Relaxed structures from a DFT study of a vacancy of W in free-standing monolayer WSSe (Janus 2H)

They can include metastable forms and reference structures, such as a clean host or a free molecule. Learned potentials proposed many of the starting structures, and made any amorphous part.

A slab (S36Se36W35, charge +2, net moment 2 μB), relaxed in r2SCAN+rVV10:
107
Lattice="19.4011 0 0 -9.7005 16.8018 0 0 0 19" pbc="T T F"
Se 6.455 1.874 7.892
Se 9.7 1.877 7.873
Se 12.945 1.874 7.891
Se -1.617 4.681 7.881
Se 1.617 4.68 7.882
Se 4.85 4.654 7.892
Se 8.084 4.667 7.881
Se 11.317 4.668 7.881
Se 14.55 4.654 7.891
Se -3.241 7.466 7.867
Se 0 7.472 7.862
Se 3.241 7.466 7.866
Se 6.475 7.463 7.873
Se 9.701 7.468 7.881
Se 12.926 7.463 7.873
Se -4.856 10.263 7.867
Se -1.619 10.267 7.851
Se 1.618 10.267 7.85
Se 4.855 10.262 7.866
Se 8.096 10.274 7.891
Se 11.306 10.275 7.892
Se -6.456 13.062 7.882
Se -3.23 13.066 7.862
Se 0 13.07 7.85
Se 3.229 13.066 7.861
Se 6.456 13.061 7.88
Se -4.84 15.863 7.883
Se -1.615 15.876 7.867
Se 1.614 15.876 7.866
Se 4.838 15.862 7.879
Se 3.198 1.846 7.964
Se 16.203 1.847 7.961
Se 0 1.864 7.99
Se 9.701 13.11 7.962
Se -8.089 15.871 7.993
Se 8.084 15.869 7.985
W 0 11.202 9.549
W 6.481 0.004 9.583
W 9.701 0.006 9.568
W 12.92 0.004 9.581
W 4.846 2.798 9.611
W 8.085 2.8 9.582
W 11.315 2.8 9.581
W 14.555 2.798 9.609
W -1.602 2.884 9.649
W 0 5.621 9.578
W 3.244 5.611 9.583
W 6.467 5.603 9.582
W 9.7 5.601 9.579
W 12.934 5.603 9.581
W 16.157 5.611 9.583
W -1.619 8.409 9.559
W 1.619 8.409 9.559
W 4.855 8.399 9.567
W 8.082 8.4 9.581
W 11.319 8.4 9.582
W 14.546 8.398 9.568
W -3.228 11.195 9.559
W 3.228 11.196 9.558
W 6.463 11.187 9.581
W 9.7 11.206 9.61
W 12.937 11.188 9.583
W -4.833 13.992 9.579
W -1.609 14 9.559
W 1.608 14 9.558
W 4.833 13.992 9.576
W 8.004 13.973 9.649
W 6.402 16.748 9.648
W 1.602 2.884 9.652
W -8.004 13.973 9.651
W -6.402 16.747 9.653
S 0.001 1.916 11.086
S 3.217 1.858 11.15
S 6.481 1.867 11.126
S 9.701 1.866 11.11
S 12.92 1.867 11.124
S 16.184 1.857 11.147
S -1.623 4.746 11.142
S 1.623 4.747 11.142
S 4.857 4.68 11.125
S 8.086 4.669 11.111
S 11.315 4.669 11.111
S 14.544 4.679 11.125
S -3.234 7.486 11.101
S 0 7.496 11.097
S 3.234 7.486 11.101
S 6.465 7.469 11.11
S 9.7 7.465 11.111
S 12.935 7.468 11.111
S -4.835 10.258 11.101
S -1.61 10.272 11.089
S 1.611 10.272 11.088
S 4.835 10.258 11.1
S 8.076 10.257 11.124
S 11.324 10.256 11.125
S -6.402 13.023 11.143
S 6.402 13.024 11.14
S -3.208 13.054 11.097
S 0 13.061 11.089
S 3.209 13.054 11.096
S 9.7 13.088 11.148
S -8.039 15.843 11.09
S -4.778 15.834 11.143
S 4.779 15.835 11.14
S 8.044 15.845 11.082
S -1.6 15.86 11.101
S 1.601 15.86 11.1

A slab (S36Se36W35, charge +2), relaxed in r2SCAN+rVV10:
107
Lattice="19.4011 0 0 -9.7005 16.8018 0 0 0 19" pbc="T T F"
Se 6.441 1.868 7.844
Se 9.701 1.876 7.844
Se 8.072 4.664 7.848
Se -0.001 7.472 7.846
Se 3.236 7.466 7.844
Se 6.469 7.461 7.845
Se -4.847 10.253 7.841
Se -1.61 10.265 7.828
Se 1.629 10.272 7.828
Se 4.866 10.272 7.844
Se -6.443 13.022 7.839
Se -3.216 13.056 7.821
Se 0.018 13.071 7.822
Se 3.252 13.078 7.843
Se -8.022 15.765 7.84
Se -4.838 15.845 7.832
Se -1.606 15.871 7.827
Se 1.636 15.882 7.844
Se 3.157 1.834 7.912
Se 12.955 1.878 7.887
Se 4.83 4.648 7.858
Se -1.628 4.673 7.893
Se 1.593 4.679 7.877
Se 11.314 4.666 7.86
Se 14.549 4.654 7.887
Se -3.239 7.466 7.853
Se 9.696 7.464 7.856
Se 12.924 7.458 7.856
Se 8.095 10.275 7.871
Se 11.307 10.266 7.867
Se 6.486 13.094 7.869
Se 9.702 13.096 7.933
Se 4.888 15.883 7.878
Se -0.042 1.838 8.018
Se 16.208 1.864 7.992
Se 8.199 15.945 8.037
W 9.702 0.003 9.534
W 8.07 2.793 9.543
W 6.454 5.594 9.549
W -1.615 8.413 9.543
W 1.62 8.415 9.539
W 4.854 8.4 9.541
W -3.222 11.198 9.531
W 0.009 11.206 9.525
W 3.24 11.203 9.536
W -4.826 13.976 9.528
W -1.601 13.997 9.523
W 1.621 14.007 9.534
W -3.223 16.8 9.532
W 12.934 0.007 9.573
W 1.556 2.85 9.62
W 4.82 2.779 9.561
W 11.308 2.801 9.562
W 14.545 2.811 9.619
W -0.008 5.634 9.573
W 3.233 5.608 9.558
W 9.689 5.595 9.552
W 12.925 5.601 9.568
W 16.143 5.628 9.582
W 8.078 8.395 9.556
W 11.312 8.397 9.56
W 14.546 8.399 9.55
W 6.473 11.199 9.564
W 9.706 11.198 9.586
W 12.947 11.169 9.56
W -7.988 13.958 9.597
W 4.855 14.005 9.562
W 8.04 13.99 9.644
W -6.446 16.724 9.575
W -1.611 2.911 9.706
W 6.427 16.771 9.67
S -8.076 15.825 11.01
S 3.184 1.826 11.09
S 6.458 1.856 11.078
S 9.683 1.861 11.078
S 12.901 1.866 11.118
S 1.617 4.725 11.117
S 4.843 4.655 11.086
S 8.069 4.658 11.078
S 11.299 4.668 11.092
S 14.53 4.695 11.126
S -3.238 7.506 11.091
S 0.007 7.51 11.086
S 3.234 7.484 11.077
S 6.459 7.459 11.081
S 9.692 7.458 11.087
S 12.927 7.47 11.091
S -4.827 10.257 11.079
S -1.605 10.281 11.065
S 1.621 10.28 11.066
S 4.845 10.262 11.077
S 8.076 10.252 11.102
S 11.326 10.252 11.104
S -6.392 13.014 11.099
S 6.424 13.036 11.124
S -3.204 13.06 11.062
S 0.007 13.068 11.06
S 3.221 13.061 11.073
S 9.722 13.079 11.12
S -4.803 15.835 11.073
S 4.79 15.839 11.136
S -1.61 15.859 11.061
S 1.602 15.864 11.078
S 8.075 15.862 11.093
S 16.16 1.876 11.179
S -0.065 1.992 11.169
S -1.643 4.799 11.152

A slab (S36Se36W35), relaxed in r2SCAN+rVV10:
107
Lattice="19.4011 0 0 -9.7005 16.8018 0 0 0 19" pbc="T T F"
Se 6.456 1.873 7.848
Se 3.236 7.467 7.847
Se -4.845 10.251 7.827
Se -1.61 10.259 7.828
Se 1.622 10.266 7.835
Se 4.853 10.266 7.848
Se 11.306 10.271 7.847
Se -6.448 13.041 7.823
Se -3.216 13.057 7.812
Se 0.011 13.067 7.828
Se -7.99 15.814 7.761
Se -4.814 15.864 7.823
Se -1.6 15.871 7.828
Se 3.176 1.86 7.899
Se 9.711 1.874 7.854
Se 12.969 1.87 7.897
Se -1.614 4.646 7.92
Se 14.566 4.635 7.899
Se 1.607 4.675 7.891
Se 4.84 4.658 7.861
Se 8.085 4.667 7.853
Se 11.327 4.661 7.867
Se -3.233 7.455 7.854
Se 0 7.462 7.853
Se 6.471 7.464 7.851
Se 9.7 7.465 7.853
Se 12.933 7.453 7.854
Se 8.085 10.279 7.862
Se 3.24 13.072 7.853
Se 6.456 13.069 7.891
Se 9.681 13.115 7.897
Se 1.629 15.874 7.853
Se 4.878 15.878 7.921
Se -0.002 1.796 8.045
Se 16.24 1.825 8.026
Se 8.159 15.901 8.051
W 8.08 2.797 9.548
W -4.849 8.402 9.543
W -1.616 8.41 9.543
W 1.618 8.41 9.543
W 4.851 8.4 9.547
W 11.318 8.403 9.548
W -6.455 11.181 9.53
W -3.226 11.198 9.521
W 0.001 11.201 9.528
W 3.227 11.196 9.543
W -8.024 14.017 9.54
W -4.824 13.986 9.509
W -1.61 13.996 9.522
W 1.61 13.996 9.543
W -6.455 16.736 9.533
W -3.211 16.8 9.532
W 0 16.799 9.543
W 12.912 -0.002 9.581
W 1.578 2.848 9.635
W 4.837 2.788 9.56
W 11.319 2.797 9.569
W 14.561 2.793 9.633
W -3.243 5.621 9.584
W 0.001 5.633 9.585
W 3.243 5.618 9.561
W 6.465 5.597 9.551
W 9.701 5.599 9.554
W 12.937 5.599 9.569
W 8.085 8.402 9.552
W 6.458 11.184 9.564
W 9.704 11.214 9.56
W 4.825 13.984 9.585
W 8.027 14.008 9.627
W -1.571 2.865 9.722
W 6.439 16.73 9.729
S -6.425 13.046 11.048
S -4.815 15.842 11.049
S -8.089 15.864 10.977
S 3.211 1.825 11.079
S 6.466 1.857 11.077
S 9.69 1.861 11.082
S 12.911 1.862 11.125
S 1.636 4.738 11.12
S 4.854 4.661 11.087
S 8.082 4.664 11.08
S 11.31 4.67 11.093
S 14.543 4.688 11.125
S -3.237 7.503 11.088
S 0.002 7.51 11.09
S 3.237 7.487 11.081
S 6.468 7.465 11.079
S 9.702 7.469 11.08
S 12.933 7.478 11.082
S -4.837 10.27 11.063
S -1.616 10.28 11.062
S 1.609 10.273 11.07
S 4.835 10.255 11.082
S 8.091 10.265 11.088
S 11.326 10.271 11.076
S 3.2 13.046 11.09
S 6.419 13.019 11.122
S -3.221 13.06 11.052
S -0.01 13.062 11.062
S 9.723 13.103 11.08
S 4.749 15.822 11.149
S -1.612 15.855 11.063
S 1.586 15.854 11.087
S 16.177 1.864 11.198
S -0.004 2.042 11.239
S -1.627 4.779 11.151
S 7.935 15.792 11.238

A slab (S36Se36W35, net moment 2 μB), relaxed in r2SCAN+rVV10:
107
Lattice="19.4011 0 0 -9.7005 16.8018 0 0 0 19" pbc="T T F"
Se 6.432 1.869 7.841
Se 9.701 1.869 7.823
Se 12.97 1.868 7.841
Se 8.076 4.655 7.834
Se 11.325 4.655 7.834
Se 6.466 7.448 7.83
Se 9.7 7.447 7.83
Se 12.935 7.448 7.83
Se -3.237 7.474 7.828
Se 0 7.486 7.83
Se 3.237 7.474 7.828
Se 8.085 10.244 7.831
Se 11.315 10.244 7.83
Se -4.855 10.26 7.814
Se -1.619 10.274 7.808
Se 1.619 10.274 7.808
Se 4.855 10.26 7.814
Se -6.47 13.05 7.819
Se 6.469 13.05 7.82
Se 9.7 13.033 7.844
Se -3.239 13.068 7.805
Se 0 13.074 7.8
Se 3.239 13.068 7.806
Se -4.881 15.866 7.83
Se -1.625 15.874 7.811
Se 1.625 15.874 7.811
Se 4.881 15.866 7.831
Se 3.144 1.844 7.935
Se 16.257 1.844 7.936
Se 4.831 4.644 7.854
Se 14.57 4.644 7.854
Se -1.613 4.7 7.874
Se 1.613 4.701 7.873
Se -8.151 15.838 7.886
Se 8.151 15.839 7.887
Se 0.001 1.913 7.976
W 8.076 2.787 9.528
W 11.325 2.787 9.528
W -3.244 5.633 9.55
W 6.46 5.588 9.536
W 9.701 5.584 9.53
W 12.941 5.588 9.536
W -4.854 8.404 9.523
W -1.619 8.425 9.521
W 1.619 8.425 9.521
W 4.854 8.404 9.523
W 8.082 8.381 9.528
W 11.319 8.381 9.528
W -3.235 11.203 9.507
W 0 11.213 9.502
W 3.235 11.203 9.507
W 6.462 11.181 9.522
W 9.7 11.172 9.536
W 12.939 11.181 9.522
W 8.075 13.944 9.544
W 11.326 13.944 9.544
W -4.847 13.988 9.515
W -1.617 14.001 9.501
W 1.617 14.001 9.502
W 4.847 13.988 9.515
W -3.238 16.798 9.521
W 0 16.798 9.51
W 3.237 16.798 9.521
W 4.826 2.784 9.565
W 14.575 2.784 9.565
W -1.568 2.901 9.642
W 1.568 2.901 9.64
W 3.244 5.633 9.55
W 0 5.66 9.56
W -6.48 16.721 9.593
W 6.48 16.72 9.594
S -4.842 10.268 11.049
S -1.615 10.292 11.042
S 1.615 10.292 11.042
S 4.842 10.268 11.05
S -3.223 13.063 11.038
S 0 13.074 11.033
S 3.223 13.063 11.039
S 8.108 15.849 11.003
S -8.109 15.85 11.001
S -1.612 15.859 11.039
S 1.612 15.859 11.039
S 3.189 1.84 11.099
S 16.212 1.84 11.1
S 6.466 1.85 11.068
S 9.7 1.853 11.051
S 12.935 1.85 11.069
S 4.85 4.664 11.079
S 8.083 4.652 11.059
S 11.318 4.652 11.06
S 14.551 4.665 11.079
S -1.632 4.786 11.114
S 1.632 4.786 11.114
S 9.701 7.449 11.059
S -3.239 7.507 11.063
S 0 7.531 11.069
S 3.239 7.507 11.063
S 6.464 7.459 11.059
S 12.937 7.459 11.059
S 8.075 10.243 11.06
S 11.326 10.243 11.059
S -6.443 13.037 11.061
S 6.442 13.037 11.062
S 9.701 13.036 11.074
S -4.818 15.833 11.066
S 4.817 15.832 11.067
S 0 2.084 11.2

A slab (S36Se36W35), relaxed in r2SCAN+rVV10:
107
Lattice="19.4011 0 0 -9.7005 16.8018 0 0 0 19" pbc="T T F"
Se 6.419 1.877 7.687
Se 9.7 1.878 7.657
Se 12.981 1.877 7.687
Se 4.815 4.652 7.703
Se 8.072 4.671 7.662
Se 11.329 4.671 7.662
Se 14.585 4.653 7.703
Se -3.216 7.446 7.696
Se 0 7.428 7.738
Se 3.216 7.446 7.696
Se 6.463 7.467 7.667
Se 9.701 7.478 7.662
Se 12.938 7.467 7.668
Se -1.61 10.248 7.674
Se 1.61 10.248 7.674
Se -4.839 10.255 7.668
Se 4.839 10.255 7.668
Se 8.094 10.294 7.681
Se 11.307 10.294 7.681
Se -6.433 13.052 7.686
Se -3.221 13.062 7.664
Se 0 13.06 7.656
Se 3.221 13.062 7.663
Se 6.434 13.053 7.686
Se -4.848 15.878 7.704
Se -1.617 15.874 7.657
Se 1.617 15.874 7.657
Se 4.848 15.878 7.704
Se 3.076 1.86 7.83
Se 16.324 1.861 7.829
Se -1.556 4.618 7.786
Se 1.555 4.619 7.785
Se 9.701 13.165 7.773
Se -8.02 15.847 7.77
Se 8.021 15.849 7.77
W 6.492 0 9.377
W 9.701 0.005 9.352
W 12.91 0 9.377
W 4.825 2.809 9.418
W 8.078 2.805 9.358
W 11.323 2.805 9.358
W 14.575 2.809 9.418
W -3.231 5.609 9.424
W 3.231 5.609 9.424
W 6.462 5.604 9.371
W 9.7 5.605 9.354
W 12.938 5.604 9.371
W -4.847 8.396 9.372
W -1.619 8.406 9.4
W 1.618 8.406 9.4
W 4.847 8.396 9.371
W 8.083 8.409 9.363
W 11.318 8.409 9.363
W -6.448 11.18 9.377
W -3.22 11.194 9.366
W 0 11.199 9.366
W 3.22 11.194 9.365
W 6.448 11.18 9.376
W 9.7 11.227 9.395
W -7.96 14.003 9.443
W -4.812 13.983 9.381
W -1.604 14.001 9.357
W 1.604 14.001 9.356
W 4.812 13.984 9.381
W 7.96 14.004 9.443
Se -0.001 0.871 9.52
W 0 5.606 9.496
W -6.399 16.766 9.479
W 6.399 16.768 9.479
W -1.537 2.922 9.606
W 1.535 2.922 9.605
S 6.479 1.875 10.908
S 9.7 1.874 10.882
S 12.921 1.875 10.908
S 4.872 4.679 10.932
S 8.09 4.671 10.887
S 11.311 4.671 10.887
S 14.528 4.679 10.932
S -3.25 7.494 10.927
S 3.25 7.494 10.927
S 6.474 7.472 10.897
S 9.7 7.469 10.887
S 12.927 7.472 10.897
S -4.832 10.254 10.901
S -1.612 10.282 10.91
S 1.613 10.282 10.91
S 4.832 10.254 10.9
S 8.082 10.268 10.906
S 11.318 10.268 10.906
S -6.38 13.007 10.936
S 6.38 13.007 10.935
S -3.195 13.054 10.901
S 0 13.069 10.891
S 3.195 13.054 10.901
S 9.7 13.127 10.912
S -4.754 15.834 10.941
S 4.755 15.834 10.94
S -1.591 15.866 10.893
S 1.591 15.866 10.893
S 3.242 1.861 10.996
S 16.157 1.861 10.996
S 0 7.521 10.962
S -7.933 15.776 10.99
S 7.935 15.776 10.988
S -1.672 4.77 11.068
S 1.672 4.77 11.068
S 0 2.142 11.344

A slab (S36Se36W35, net moment 4 μB), relaxed in r2SCAN+rVV10:
107
Lattice="19.4011 0 0 -9.7005 16.8018 0 0 0 19" pbc="T T F"
Se 3.217 1.858 7.935
Se 6.462 1.873 7.89
Se 9.707 1.872 7.88
Se 12.957 1.868 7.897
Se 14.561 4.647 7.897
Se -1.61 4.681 7.887
Se 1.618 4.685 7.88
Se 4.853 4.662 7.889
Se 8.088 4.666 7.884
Se 11.325 4.663 7.887
Se -3.238 7.468 7.873
Se 0 7.478 7.867
Se 3.238 7.47 7.869
Se 6.474 7.464 7.878
Se 9.704 7.465 7.884
Se 12.933 7.46 7.88
Se -4.857 10.267 7.871
Se -1.621 10.27 7.86
Se 1.614 10.269 7.859
Se 4.85 10.262 7.869
Se 8.09 10.269 7.889
Se 11.31 10.269 7.89
Se -6.469 13.074 7.883
Se -3.236 13.07 7.868
Se -0.005 13.071 7.859
Se 3.225 13.063 7.867
Se 6.452 13.058 7.88
Se 9.7 13.087 7.935
Se -4.856 15.867 7.883
Se -1.62 15.875 7.87
Se 1.614 15.872 7.873
Se 4.842 15.856 7.887
Se 16.221 1.836 7.967
Se 0.013 1.863 7.988
Se -8.121 15.89 7.981
Se 8.093 15.859 7.987
W 6.475 -0.001 9.58
W 9.698 0 9.572
W 4.852 2.804 9.6
W 8.089 2.8 9.582
W 11.325 2.796 9.585
W 14.567 2.791 9.611
W -1.579 2.879 9.647
W 1.631 2.874 9.628
W -3.237 5.614 9.586
W 0.004 5.631 9.581
W 3.241 5.62 9.581
W 6.47 5.601 9.581
W 9.705 5.598 9.582
W 12.942 5.597 9.585
W -4.851 8.403 9.572
W -1.618 8.412 9.565
W 1.618 8.411 9.563
W 4.85 8.401 9.57
W 8.085 8.398 9.581
W 11.321 8.397 9.582
W -6.462 11.195 9.58
W -3.232 11.2 9.563
W -0.004 11.204 9.557
W 3.226 11.195 9.563
W 6.454 11.185 9.581
W 9.699 11.198 9.6
W -8.046 13.974 9.628
W -4.841 13.996 9.579
W -1.615 14.001 9.563
W 1.607 13.997 9.564
W 4.826 13.983 9.581
W 8.027 13.953 9.628
W 6.418 16.73 9.646
W -6.425 16.784 9.629
W 3.22 16.798 9.585
S 16.204 1.846 11.141
S 0.012 1.912 11.065
S 3.233 1.866 11.139
S 6.479 1.865 11.117
S 9.704 1.862 11.109
S 12.932 1.86 11.124
S -1.614 4.745 11.139
S 1.627 4.739 11.137
S 4.855 4.681 11.118
S 8.088 4.667 11.111
S 11.321 4.665 11.112
S 14.556 4.672 11.125
S -3.233 7.487 11.104
S 0.002 7.5 11.102
S 3.234 7.487 11.104
S 6.465 7.469 11.107
S 9.703 7.464 11.111
S 12.94 7.467 11.11
S -4.841 10.265 11.103
S -1.615 10.275 11.093
S 1.608 10.273 11.093
S 4.834 10.258 11.103
S 8.074 10.257 11.118
S 11.325 10.259 11.117
S -6.427 13.043 11.13
S 6.41 13.024 11.136
S -3.219 13.06 11.099
S -0.005 13.064 11.093
S 3.206 13.051 11.102
S 9.701 13.069 11.139
S -4.808 15.847 11.13
S 4.784 15.828 11.139
S 8.051 15.836 11.064
S -8.073 15.862 11.066
S -1.61 15.862 11.103
S 1.6 15.858 11.104

A slab (S36Se36W35, charge +1, net moment 1 μB), relaxed in r2SCAN+rVV10:
107
Lattice="19.4011 0 0 -9.7005 16.8018 0 0 0 19" pbc="T T F"
Se 6.442 1.874 7.842
Se 9.701 1.875 7.821
Se 12.961 1.873 7.839
Se 14.565 4.648 7.85
Se 8.08 4.663 7.832
Se 11.323 4.662 7.831
Se -3.236 7.466 7.824
Se 0 7.471 7.826
Se 3.237 7.466 7.825
Se 6.47 7.455 7.827
Se 9.701 7.458 7.829
Se 12.932 7.455 7.826
Se -4.853 10.258 7.812
Se -1.618 10.267 7.803
Se 1.617 10.266 7.804
Se 4.852 10.257 7.814
Se 8.09 10.261 7.833
Se 11.31 10.261 7.832
Se -6.454 13.049 7.818
Se 6.451 13.043 7.819
Se -3.232 13.066 7.804
Se -0.001 13.07 7.796
Se 3.23 13.065 7.803
Se -4.861 15.869 7.83
Se -1.62 15.876 7.809
Se 1.618 15.875 7.807
Se 4.861 15.866 7.829
Se 16.239 1.847 7.934
Se 3.167 1.852 7.934
Se 4.839 4.649 7.853
Se -1.611 4.676 7.874
Se 1.614 4.678 7.875
Se 9.7 13.082 7.871
Se -8.103 15.849 7.9
Se 8.098 15.837 7.89
Se 0.004 1.849 7.984
W 6.475 0.001 9.524
W 9.701 0 9.509
W 12.926 0 9.521
W 8.082 2.794 9.529
W 11.322 2.794 9.527
W -3.244 5.622 9.546
W 3.246 5.624 9.548
W 6.466 5.596 9.536
W 9.702 5.593 9.528
W 12.938 5.595 9.533
W -1.618 8.416 9.517
W 1.618 8.416 9.518
W 4.853 8.4 9.522
W 8.083 8.393 9.528
W 11.319 8.393 9.527
W 14.548 8.4 9.52
W -3.231 11.2 9.504
W -0.001 11.207 9.499
W 3.229 11.199 9.505
W 6.461 11.181 9.524
W 9.701 11.197 9.541
W 12.938 11.183 9.522
W -4.838 13.989 9.515
W -1.613 14.001 9.501
W 1.611 14 9.5
W 4.835 13.987 9.515
W 4.838 2.792 9.569
W 14.567 2.79 9.566
W -1.571 2.871 9.646
W 1.575 2.875 9.649
W 0.001 5.641 9.558
W -8.024 13.974 9.561
W 8.021 13.975 9.556
W -6.441 16.744 9.599
W 6.444 16.739 9.6
S -4.839 10.264 11.046
S -1.614 10.283 11.039
S 1.612 10.283 11.039
S 4.837 10.264 11.048
S -3.216 13.06 11.038
S -0.001 13.069 11.031
S 3.213 13.059 11.039
S 8.064 15.844 11.024
S -8.078 15.85 11.012
S -1.605 15.859 11.042
S 1.605 15.859 11.04
S 3.213 1.849 11.113
S 16.191 1.846 11.11
S 6.478 1.857 11.072
S 9.702 1.858 11.052
S 12.927 1.856 11.069
S 4.857 4.673 11.082
S 8.088 4.661 11.06
S 11.317 4.66 11.059
S 14.547 4.671 11.079
S -1.632 4.765 11.11
S 1.633 4.768 11.112
S -3.237 7.497 11.059
S -0.001 7.517 11.065
S 3.237 7.499 11.06
S 6.467 7.466 11.059
S 9.702 7.459 11.058
S 12.936 7.465 11.058
S 8.08 10.256 11.063
S 11.322 10.255 11.063
S -6.421 13.032 11.068
S 6.42 13.031 11.067
S 9.699 13.082 11.064
S -4.796 15.832 11.074
S 4.793 15.832 11.071
S 0.004 2.054 11.204

A slab (S36Se36W35, charge +1, net moment 3 μB), relaxed in r2SCAN+rVV10:
107
Lattice="19.4011 0 0 -9.7005 16.8018 0 0 0 19" pbc="T T F"
Se 6.448 1.87 7.892
Se 9.7 1.872 7.875
Se 12.952 1.87 7.891
Se 4.844 4.649 7.896
Se 14.556 4.649 7.896
Se -1.615 4.693 7.885
Se 1.615 4.693 7.885
Se 8.081 4.662 7.882
Se 11.319 4.662 7.882
Se -3.241 7.469 7.869
Se -0.001 7.481 7.866
Se 3.24 7.47 7.869
Se 6.471 7.457 7.874
Se 9.7 7.459 7.878
Se 12.929 7.457 7.874
Se -4.856 10.264 7.864
Se -1.62 10.271 7.853
Se 1.619 10.271 7.853
Se 4.856 10.264 7.863
Se 8.09 10.261 7.883
Se 11.311 10.261 7.884
Se -6.467 13.066 7.879
Se -3.234 13.066 7.86
Se 0 13.072 7.852
Se 3.234 13.067 7.86
Se 6.467 13.065 7.879
Se 9.701 13.067 7.921
Se -4.852 15.862 7.881
Se -1.619 15.874 7.867
Se 1.619 15.874 7.866
Se 4.852 15.862 7.881
Se 3.181 1.844 7.969
Se 16.218 1.846 7.967
Se 0 1.902 7.993
Se -8.116 15.875 7.979
Se 8.119 15.876 7.979
W 6.475 0.001 9.58
W 9.701 0 9.566
W 12.926 0.001 9.58
W 4.841 2.791 9.611
W 8.081 2.795 9.581
W 11.319 2.795 9.58
W 14.56 2.791 9.61
W -3.242 5.618 9.586
W 0 5.634 9.583
W 3.242 5.618 9.586
W 6.464 5.597 9.581
W 9.7 5.594 9.578
W 12.936 5.597 9.581
W -1.621 8.415 9.561
W 1.62 8.415 9.561
W 4.854 8.402 9.567
W 8.083 8.392 9.577
W 11.317 8.392 9.577
W 14.546 8.402 9.568
W -3.232 11.198 9.558
W 0 11.205 9.55
W 3.232 11.199 9.557
W 6.462 11.187 9.575
W 9.7 11.19 9.595
W 12.939 11.187 9.576
W -4.837 13.991 9.575
W -1.613 13.998 9.558
W 1.613 13.999 9.557
W 4.837 13.991 9.574
W 8.06 13.958 9.622
W 11.341 13.956 9.623
W -6.429 16.73 9.647
W 6.431 16.732 9.646
W -1.603 2.9 9.654
W 1.6 2.903 9.655
S 3.203 1.854 11.144
S 6.475 1.86 11.123
S 9.7 1.86 11.107
S 12.926 1.86 11.123
S 16.197 1.855 11.144
S 0.001 1.956 11.102
S 4.853 4.674 11.124
S 8.084 4.663 11.11
S 11.316 4.663 11.109
S 14.547 4.673 11.123
S -1.623 4.76 11.147
S 1.623 4.762 11.148
S -3.237 7.492 11.103
S 0 7.508 11.101
S 3.236 7.493 11.103
S 6.465 7.466 11.106
S 9.7 7.459 11.108
S 12.936 7.465 11.107
S -4.84 10.263 11.099
S -1.613 10.278 11.089
S 1.613 10.278 11.088
S 4.84 10.263 11.099
S 8.074 10.251 11.114
S 11.326 10.251 11.114
S -6.428 13.035 11.125
S 6.428 13.035 11.124
S -3.215 13.055 11.095
S 0 13.064 11.087
S 3.215 13.056 11.095
S 9.701 13.052 11.144
S -4.791 15.832 11.135
S 4.793 15.833 11.134
S -8.07 15.857 11.062
S -1.605 15.859 11.098
S 1.605 15.859 11.097
S 8.075 15.859 11.058

A slab (S36Se36W35, charge +1, net moment 3 μB), relaxed in HSE06:
107
Lattice="19.3317 0 0 -9.6658 16.7417 0 0 0 19" pbc="T T F"
Se 6.424 1.864 7.894
Se 9.666 1.866 7.878
Se 12.907 1.864 7.896
Se 4.827 4.632 7.899
Se 8.053 4.645 7.885
Se 11.28 4.645 7.885
Se 14.505 4.631 7.901
Se -1.608 4.678 7.89
Se 1.609 4.678 7.889
Se -3.229 7.443 7.872
Se 3.229 7.443 7.871
Se 6.448 7.429 7.876
Se 9.666 7.431 7.88
Se 12.884 7.429 7.877
Se 0 7.456 7.868
Se -4.838 10.227 7.864
Se -1.613 10.235 7.854
Se 1.614 10.235 7.854
Se 4.839 10.227 7.864
Se 8.06 10.222 7.884
Se 11.272 10.222 7.884
Se -6.443 13.018 7.878
Se -3.223 13.02 7.861
Se 0 13.026 7.853
Se 3.223 13.02 7.862
Se 6.444 13.018 7.878
Se 9.666 13.014 7.919
Se -4.835 15.805 7.881
Se -1.613 15.818 7.868
Se 1.614 15.818 7.869
Se 4.836 15.806 7.884
Se 3.168 1.839 7.976
Se 16.162 1.839 7.977
Se 0 1.891 8.009
Se -8.09 15.816 7.979
Se 8.092 15.818 7.982
W 0 11.165 9.547
W 6.451 0 9.577
W 9.666 0 9.564
W 12.881 0.001 9.579
W 4.825 2.782 9.611
W 8.052 2.785 9.579
W 11.279 2.785 9.58
W 14.507 2.781 9.612
W -3.229 5.599 9.586
W 0.001 5.618 9.584
W 3.229 5.599 9.585
W 6.442 5.576 9.58
W 9.666 5.574 9.577
W 12.891 5.577 9.581
W -1.614 8.386 9.559
W 1.615 8.386 9.559
W 4.837 8.373 9.565
W 8.055 8.361 9.575
W 11.278 8.361 9.575
W 14.495 8.373 9.565
W -6.438 11.148 9.571
W 6.438 11.147 9.572
W 9.666 11.146 9.59
W -3.22 11.158 9.554
W 3.221 11.158 9.554
W -4.82 13.942 9.571
W -1.607 13.949 9.554
W 1.607 13.948 9.554
W 4.82 13.941 9.572
W 8.033 13.901 9.616
W 11.3 13.901 9.615
W -6.404 16.667 9.646
W 6.405 16.667 9.648
W -1.596 2.899 9.658
W 1.595 2.9 9.657
S -8.045 15.802 11.05
S 8.047 15.803 11.049
S 3.192 1.847 11.139
S 16.139 1.847 11.142
S 6.453 1.853 11.118
S 9.665 1.853 11.101
S 12.878 1.853 11.12
S 0.001 1.958 11.103
S 8.056 4.647 11.104
S 11.276 4.647 11.105
S 4.837 4.658 11.119
S 14.496 4.659 11.12
S -1.617 4.752 11.147
S 1.618 4.753 11.147
S 6.442 7.439 11.1
S 9.666 7.433 11.102
S 12.89 7.44 11.101
S -3.225 7.469 11.097
S 0 7.486 11.096
S 3.226 7.468 11.097
S -4.822 10.228 11.092
S -1.607 10.243 11.082
S 1.608 10.243 11.082
S 4.823 10.227 11.092
S 8.045 10.214 11.106
S 11.287 10.214 11.106
S -6.406 12.989 11.119
S -3.205 13.009 11.087
S 0 13.018 11.08
S 3.204 13.008 11.088
S 6.406 12.988 11.118
S 9.667 13 11.134
S -4.773 15.773 11.13
S -1.6 15.801 11.091
S 1.599 15.801 11.091
S 4.773 15.773 11.132
